Relaxed crystal structures

RbAu3S2 (P-3m1), relaxed in HSE06:
{"group": "P-3m1", "cell": {"a": 6.318, "c": 5.372}, "sites": [["Rb", "1a", 0, 0, 0], ["Au", "3f", 0.5, 0, 0.5], ["S", "2d", "1/3", "2/3", 0.2318]]}

RbAu3Se2 (P-3m1), relaxed in HSE06:
{"group": "P-3m1", "cell": {"a": 6.317, "c": 5.575}, "sites": [["Rb", "1a", 0, 0, 0], ["Au", "3f", 0.5, 0, 0.5], ["Se", "2d", "1/3", "2/3", 0.2065]]}

NaCu3S2 (P-3m1), relaxed in HSE06:
{"group": "P-3m1", "cell": {"a": 5.197, "c": 5.675}, "sites": [["Na", "1a", 0, 0, 0], ["Cu", "3f", 0.5, 0, 0.5], ["S", "2d", "1/3", "2/3", 0.2219]]}

NaAu3O2 (Ibam), relaxed in HSE06:
{"group": "Ibam", "cell": {"a": 6.318, "b": 10.165, "c": 6.139}, "sites": [["Na", "4b", 0.5, 0, 0.25], ["Au", "4c", 0, 0, 0], ["Au", "8e", 0.25, 0.25, 0.25], ["O", "8j", 0.2702, 0.1159, 0]]}

NaAu3Se2 (P-3m1), relaxed in HSE06:
{"group": "P-3m1", "cell": {"a": 5.941, "c": 5.53}, "sites": [["Na", "1a", 0, 0, 0], ["Au", "3f", 0.5, 0, 0.5], ["Se", "2d", "1/3", "2/3", 0.1779]]}

CsAu3S2 (P-3m1), relaxed in HSE06:
{"group": "P-3m1", "cell": {"a": 6.447, "c": 5.516}, "sites": [["Cs", "1a", 0, 0, 0], ["Au", "3f", 0.5, 0, 0.5], ["S", "2d", "1/3", "2/3", 0.2489]]}

NaAu3Te2 (P-3m1), relaxed in HSE06:
{"group": "P-3m1", "cell": {"a": 5.884, "c": 6.4}, "sites": [["Na", "1a", 0, 0, 0], ["Au", "3f", 0.5, 0, 0.5], ["Te", "2d", "1/3", "2/3", 0.1817]]}

CsAu3Te2 (R3m), relaxed in HSE06:
{"group": "R3m", "cell": {"a": 6.219, "c": 23.228}, "sites": [["Cs", "3a", 0, 0, 0.165], ["Au", "9b", 0.4994, 0.5006, 0.0002], ["Te", "3a", 0, 0, 0.4162], ["Te", "3a", 0, 0, 0.585]]}

NaCu3Te2 (R-3m), relaxed in HSE06:
{"group": "R-3m", "cell": {"a": 4.295, "c": 23.788}, "sites": [["Na", "3a", 0, 0, 0], ["Cu", "3b", 0, 0, 0.5], ["Cu", "6c", 0, 0, 0.1315], ["Te", "6c", 0, 0, 0.245]]}
